Relaxed structures from a DFT study of trisilylamine adsorbed on Si(100)-(2×1), with one NH2 and one H on each dimer, and every NH2 on the same side of the row

They can include metastable forms and reference structures, such as a clean host or a free molecule. Learned potentials proposed many of the starting structures, and made any amorphous part.

A slab (H37N5Si59), relaxed in r2SCAN+rVV10 with the first 32 atoms held:
101
Lattice="10.8715 0 0 0 10.8715 0 0 0 32" pbc="T T F"
H 0.806 0.806 5.006
H 6.239 0.804 5
H 1.912 1.912 5.006
H 7.35 1.914 5
H 3.524 3.524 5.006
H 8.957 3.522 5
H 4.63 4.63 5.006
H 10.068 4.632 5
H 0.804 6.239 5
H 6.242 6.242 5.006
H 7.348 7.348 5.006
H 1.914 7.35 5
H 3.522 8.957 5
H 8.959 8.959 5.006
H 4.632 10.068 5
H 10.066 10.066 5.006
Si 0 0 5.928
Si 5.436 0 5.928
Si 2.718 2.718 5.928
Si 8.154 2.718 5.928
Si 0 5.436 5.928
Si 5.436 5.436 5.928
Si 2.718 8.154 5.928
Si 8.154 8.154 5.928
Si 4.077 1.359 7.287
Si 9.513 1.359 7.287
Si 1.359 4.077 7.287
Si 6.795 4.077 7.287
Si 4.077 6.795 7.287
Si 9.513 6.795 7.287
Si 1.359 9.513 7.287
Si 6.795 9.513 7.287
Si 8.131 0.025 8.644
Si 5.459 2.699 8.644
Si 10.847 2.741 8.642
Si 8.173 5.414 8.645
Si 2.696 5.461 8.644
Si 0.025 8.132 8.643
Si 5.412 8.175 8.644
Si 2.74 10.845 8.644
Si 1.355 1.355 9.914
Si 4.08 4.083 9.922
Si 6.79 6.794 9.925
Si 9.516 9.516 9.917
Si 6.794 1.362 10.082
Si 9.51 4.077 10.081
Si 1.363 6.798 10.084
Si 4.074 9.506 10.084
Si 0.002 0 11.242
Si 2.72 2.71 11.222
Si 8.163 8.151 11.228
Si 5.434 5.438 11.256
Si 8.158 2.715 11.485
Si 0.006 5.432 11.473
Si 2.726 8.144 11.497
Si 5.44 10.863 11.471
Si 9.602 1.297 12.736
Si 4.002 1.422 12.706
Si 1.449 4.006 12.707
Si 6.725 4.147 12.735
Si 9.446 6.866 12.716
Si 6.892 9.45 12.712
Si 1.287 9.584 12.732
Si 4.167 6.727 12.766
Si 2.21 0.513 13.939
Si 4.924 3.205 13.927
Si 7.655 5.95 13.939
Si 10.358 8.66 13.939
Si 0.523 2.245 13.97
Si 3.216 4.933 13.979
Si 5.97 7.692 13.98
Si 8.669 10.39 13.972
H 2.599 0.142 15.338
H 5.322 2.75 15.296
H 8.081 5.562 15.32
H 10.733 8.275 15.338
N 8.352 0.007 15.612
N 0.233 2.775 15.609
N 2.792 5.379 15.622
N 5.689 8.285 15.593
H 7.879 0.891 15.743
H 10.519 3.596 15.711
H 2.405 6.308 15.733
H 5.261 9.198 15.668
H 5.567 5.34 15.944
H 2.183 4.714 16.089
H 7.924 10.183 16.212
H 10.777 2.066 16.254
H 5.273 7.66 16.271
Si 5.256 4.962 17.343
H 4.34 3.805 17.439
H 6.618 1.87 17.547
H 9.28 5.113 17.68
H 7.63 6.884 17.785
H 4.686 6.15 18.034
N 6.733 4.461 18.128
Si 8.039 5.576 18.356
Si 6.9 2.823 18.653
H 8.304 2.632 19.104
H 5.983 2.493 19.773
H 8.354 5.745 19.797

A slab (H37N5Si59), relaxed in r2SCAN+rVV10 with the first 32 atoms held:
101
Lattice="10.8715 0 0 0 10.8715 0 0 0 32" pbc="T T F"
H 0.806 0.806 5.006
H 6.239 0.804 5
H 1.912 1.912 5.006
H 7.35 1.914 5
H 3.524 3.524 5.006
H 8.957 3.522 5
H 4.63 4.63 5.006
H 10.068 4.632 5
H 0.804 6.239 5
H 6.242 6.242 5.006
H 7.348 7.348 5.006
H 1.914 7.35 5
H 3.522 8.957 5
H 8.959 8.959 5.006
H 4.632 10.068 5
H 10.066 10.066 5.006
Si 0 0 5.928
Si 5.436 0 5.928
Si 2.718 2.718 5.928
Si 8.154 2.718 5.928
Si 0 5.436 5.928
Si 5.436 5.436 5.928
Si 2.718 8.154 5.928
Si 8.154 8.154 5.928
Si 4.077 1.359 7.287
Si 9.513 1.359 7.287
Si 1.359 4.077 7.287
Si 6.795 4.077 7.287
Si 4.077 6.795 7.287
Si 9.513 6.795 7.287
Si 1.359 9.513 7.287
Si 6.795 9.513 7.287
Si 8.126 0.022 8.642
Si 5.454 2.693 8.645
Si 10.851 2.741 8.643
Si 8.178 5.418 8.644
Si 2.696 5.457 8.641
Si 0.019 8.129 8.644
Si 5.414 8.18 8.645
Si 2.745 10.852 8.644
Si 1.367 1.365 9.919
Si 4.071 4.073 9.922
Si 6.801 6.805 9.922
Si 9.499 9.506 9.918
Si 6.783 1.348 10.082
Si 9.516 4.079 10.078
Si 1.364 6.794 10.077
Si 4.087 9.523 10.087
Si 5.447 5.429 11.221
Si 0.006 10.86 11.208
Si 2.718 2.719 11.259
Si 8.143 8.165 11.265
Si 8.154 2.704 11.457
Si 0.017 5.428 11.478
Si 2.729 8.154 11.468
Si 5.443 10.865 11.515
Si 9.599 1.282 12.68
Si 6.731 4.136 12.702
Si 4.168 6.723 12.702
Si 9.458 6.861 12.713
Si 1.293 9.587 12.702
Si 4.003 1.435 12.753
Si 1.441 4.013 12.757
Si 6.873 9.443 12.798
Si 2.173 0.52 13.924
Si 4.939 3.244 13.944
Si 7.669 5.921 13.905
Si 10.384 8.654 13.924
Si 0.463 2.236 13.965
Si 3.245 4.971 13.975
Si 5.943 7.61 13.979
Si 8.712 10.392 13.97
H 2.509 0.082 15.31
H 5.37 2.888 15.331
H 8.034 5.542 15.31
H 10.769 8.284 15.326
H 5.214 10.754 15.406
N 8.533 0.066 15.619
N 0.004 2.678 15.587
N 2.966 5.569 15.596
N 5.426 7.897 15.629
H 10.488 3.604 15.707
H 2.331 6.356 15.664
H 7.878 0.823 15.773
H 4.716 7.234 15.935
H 10.284 2 16.056
H 2.817 2.667 16.09
H 2.704 4.879 16.29
H 6.17 7.898 16.316
H 8.379 10.235 16.331
Si 4.868 10.58 16.84
H 3.687 9.716 17.038
Si 2.961 2.002 17.41
H 7.069 1.962 17.405
H 1.9 0.983 17.571
N 4.522 1.264 17.564
H 6.053 10.043 17.564
Si 5.835 2.189 18.206
H 5.507 3.635 18.155
H 2.817 3.049 18.458
H 6.145 1.815 19.609

A slab (H37N5Si59), relaxed in r2SCAN+rVV10 with the first 32 atoms held:
101
Lattice="10.8715 0 0 0 10.8715 0 0 0 32" pbc="T T F"
H 0.806 0.806 5.006
H 6.239 0.804 5
H 1.912 1.912 5.006
H 7.35 1.914 5
H 3.524 3.524 5.006
H 8.957 3.522 5
H 4.63 4.63 5.006
H 10.068 4.632 5
H 0.804 6.239 5
H 6.242 6.242 5.006
H 7.348 7.348 5.006
H 1.914 7.35 5
H 3.522 8.957 5
H 8.959 8.959 5.006
H 4.632 10.068 5
H 10.066 10.066 5.006
Si 0 0 5.928
Si 5.436 0 5.928
Si 2.718 2.718 5.928
Si 8.154 2.718 5.928
Si 0 5.436 5.928
Si 5.436 5.436 5.928
Si 2.718 8.154 5.928
Si 8.154 8.154 5.928
Si 4.077 1.359 7.287
Si 9.513 1.359 7.287
Si 1.359 4.077 7.287
Si 6.795 4.077 7.287
Si 4.077 6.795 7.287
Si 9.513 6.795 7.287
Si 1.359 9.513 7.287
Si 6.795 9.513 7.287
Si 8.128 0.024 8.644
Si 5.456 2.695 8.644
Si 10.851 2.742 8.645
Si 8.178 5.415 8.642
Si 2.695 5.457 8.645
Si 0.022 8.128 8.643
Si 5.413 8.18 8.644
Si 2.742 10.851 8.643
Si 1.364 1.362 9.92
Si 4.074 4.074 9.924
Si 6.798 6.799 9.917
Si 9.508 9.508 9.915
Si 6.79 1.358 10.084
Si 9.515 4.08 10.081
Si 1.358 6.793 10.083
Si 4.078 9.518 10.084
Si 5.444 5.434 11.228
Si 8.156 8.153 11.244
Si 0.005 10.863 11.22
Si 2.722 2.713 11.252
Si 8.158 2.715 11.472
Si 0.007 5.429 11.488
Si 2.724 8.149 11.475
Si 5.438 10.869 11.493
Si 9.604 1.288 12.701
Si 4.007 1.432 12.75
Si 1.451 4.011 12.744
Si 6.727 4.148 12.715
Si 4.175 6.732 12.713
Si 9.443 6.865 12.73
Si 6.885 9.45 12.74
Si 1.287 9.583 12.713
Si 2.197 0.498 13.946
Si 4.937 3.24 13.948
Si 7.644 5.939 13.938
Si 10.367 8.664 13.938
Si 0.495 2.231 13.965
Si 3.241 4.973 13.97
Si 5.954 7.668 13.974
Si 8.684 10.397 13.967
H 2.573 0.05 15.325
H 5.365 2.876 15.335
H 8.022 5.553 15.336
H 10.753 8.293 15.338
N 8.405 0.051 15.609
N 0.044 2.727 15.589
H 10.403 3.602 15.618
N 2.909 5.54 15.583
H 2.49 6.459 15.649
N 5.632 8.147 15.617
H 7.813 0.866 15.715
H 5.155 9.029 15.748
H 10.372 2.029 16.089
H 2.921 2.497 16.071
H 2.413 4.907 16.2
H 5.208 7.447 16.214
H 8.091 10.209 16.256
H 0 5.193 17.383
Si 2.572 2.29 17.497
H 1.515 1.266 17.639
H 3.805 1.809 18.181
N 2.102 3.779 18.262
H 4.628 4.521 18.251
H 10.423 3.11 18.529
Si 0.455 4.281 18.468
H 2.97 6.209 18.789
Si 3.348 4.782 18.951
H 0.369 5.04 19.744
H 3.523 4.509 20.401

A slab (H37N5Si59), relaxed in r2SCAN+rVV10 with the first 32 atoms held:
101
Lattice="10.8715 0 0 0 10.8715 0 0 0 32" pbc="T T F"
H 0.806 0.806 5.006
H 6.239 0.804 5
H 1.912 1.912 5.006
H 7.35 1.914 5
H 3.524 3.524 5.006
H 8.957 3.522 5
H 4.63 4.63 5.006
H 10.068 4.632 5
H 0.804 6.239 5
H 6.242 6.242 5.006
H 7.348 7.348 5.006
H 1.914 7.35 5
H 3.522 8.957 5
H 8.959 8.959 5.006
H 4.632 10.068 5
H 10.066 10.066 5.006
Si 0 0 5.928
Si 5.436 0 5.928
Si 2.718 2.718 5.928
Si 8.154 2.718 5.928
Si 0 5.436 5.928
Si 5.436 5.436 5.928
Si 2.718 8.154 5.928
Si 8.154 8.154 5.928
Si 4.077 1.359 7.287
Si 9.513 1.359 7.287
Si 1.359 4.077 7.287
Si 6.795 4.077 7.287
Si 4.077 6.795 7.287
Si 9.513 6.795 7.287
Si 1.359 9.513 7.287
Si 6.795 9.513 7.287
Si 8.132 0.023 8.643
Si 5.458 2.702 8.646
Si 10.849 2.74 8.64
Si 8.168 5.415 8.646
Si 2.697 5.461 8.646
Si 0.029 8.131 8.644
Si 5.41 8.175 8.644
Si 2.742 10.842 8.643
Si 1.358 1.353 9.912
Si 4.083 4.09 9.929
Si 6.78 6.791 9.928
Si 9.519 9.514 9.915
Si 6.794 1.36 10.078
Si 9.513 4.077 10.074
Si 1.371 6.803 10.088
Si 4.071 9.501 10.085
Si 2.729 2.704 11.219
Si 8.162 8.146 11.22
Si 0.007 10.869 11.241
Si 5.421 5.452 11.28
Si 8.163 2.713 11.473
Si 0.007 5.435 11.465
Si 2.732 8.143 11.514
Si 5.439 10.858 11.467
Si 9.599 1.294 12.727
Si 4.012 1.42 12.71
Si 1.442 3.997 12.689
Si 6.735 4.142 12.722
Si 9.45 6.865 12.709
Si 6.892 9.446 12.699
Si 1.289 9.586 12.737
Si 4.153 6.733 12.821
Si 2.212 0.519 13.938
Si 4.937 3.214 13.915
Si 7.668 5.932 13.932
Si 10.351 8.663 13.926
Si 0.52 2.24 13.958
Si 3.194 4.896 13.976
Si 6.008 7.681 13.985
Si 8.662 10.391 13.961
H 2.606 0.174 15.339
H 5.303 2.832 15.319
H 8.05 5.561 15.334
H 10.715 8.242 15.31
H 2.747 8.149 15.459
N 8.318 0.018 15.595
N 0.234 2.781 15.598
N 2.585 5.161 15.594
N 5.881 8.245 15.631
H 7.841 0.905 15.699
H 10.477 3.571 15.697
H 5.351 9.09 15.8
H 1.955 4.417 15.89
H 7.859 10.195 16.173
H 10.825 2.061 16.254
H 3.283 5.291 16.315
H 5.711 7.578 16.372
H 10.571 5.811 16.754
Si 2.718 8.149 16.943
H 0.488 10.365 16.899
H 3.221 9.47 17.41
H 3.643 7.111 17.469
N 1.142 7.911 17.617
H 9.585 8.911 17.705
Si 0.454 6.349 17.916
Si 0.133 9.305 17.875
H 1.517 5.389 18.297
H 10.369 6.484 19.046
H 0.311 9.85 19.247

A slab (H28N4Si56), relaxed in r2SCAN+rVV10 with the first 32 atoms held:
88
Lattice="10.8715 0 0 0 10.8715 0 0 0 28" pbc="T T F"
H 0.806 0.806 5.006
H 6.239 0.804 5
H 1.912 1.912 5.006
H 7.35 1.914 5
H 3.524 3.524 5.006
H 8.957 3.522 5
H 4.63 4.63 5.006
H 10.068 4.632 5
H 0.804 6.239 5
H 6.242 6.242 5.006
H 7.348 7.348 5.006
H 1.914 7.35 5
H 3.522 8.957 5
H 8.959 8.959 5.006
H 4.632 10.068 5
H 10.066 10.066 5.006
Si 0 0 5.928
Si 5.436 0 5.928
Si 2.718 2.718 5.928
Si 8.154 2.718 5.928
Si 0 5.436 5.928
Si 5.436 5.436 5.928
Si 2.718 8.154 5.928
Si 8.154 8.154 5.928
Si 4.077 1.359 7.287
Si 9.513 1.359 7.287
Si 1.359 4.077 7.287
Si 6.795 4.077 7.287
Si 4.077 6.795 7.287
Si 9.513 6.795 7.287
Si 1.359 9.513 7.287
Si 6.795 9.513 7.287
Si 8.13 0.023 8.645
Si 5.458 2.693 8.641
Si 10.849 2.741 8.644
Si 8.178 5.415 8.644
Si 2.695 5.459 8.643
Si 0.019 8.133 8.644
Si 5.414 8.178 8.645
Si 2.742 10.85 8.643
Si 1.361 1.36 9.919
Si 4.076 4.073 9.915
Si 6.799 6.799 9.921
Si 9.508 9.512 9.925
Si 6.792 1.357 10.083
Si 9.512 4.077 10.082
Si 1.357 6.796 10.078
Si 4.082 9.518 10.084
Si 2.722 2.715 11.24
Si 5.448 5.422 11.225
Si 0.007 10.867 11.234
Si 8.151 8.157 11.253
Si 8.157 2.709 11.478
Si 0.007 5.431 11.478
Si 2.721 8.153 11.472
Si 5.443 10.869 11.493
Si 9.604 1.293 12.719
Si 4.004 1.431 12.733
Si 1.447 4.013 12.728
Si 6.73 4.146 12.725
Si 4.162 6.717 12.694
Si 9.443 6.858 12.725
Si 1.299 9.588 12.725
Si 6.878 9.45 12.758
Si 2.207 0.512 13.949
Si 4.927 3.231 13.94
Si 7.636 5.953 13.932
Si 10.377 8.652 13.929
Si 0.514 2.237 13.966
Si 3.239 4.96 13.961
Si 5.906 7.665 13.957
Si 8.698 10.383 13.973
H 2.576 0.137 15.349
H 5.304 2.86 15.342
H 8.015 5.572 15.332
H 10.747 8.282 15.335
N 5.29 8.13 15.509
N 0.181 2.737 15.604
N 2.94 5.501 15.597
N 8.468 10.869 15.635
H 10.562 3.617 15.702
H 2.369 6.334 15.678
H 7.795 0.729 15.824
H 4.779 7.425 16.027
H 5.858 8.691 16.126
H 10.593 2.042 16.181
H 2.578 4.799 16.231
H 8.394 10.146 16.336
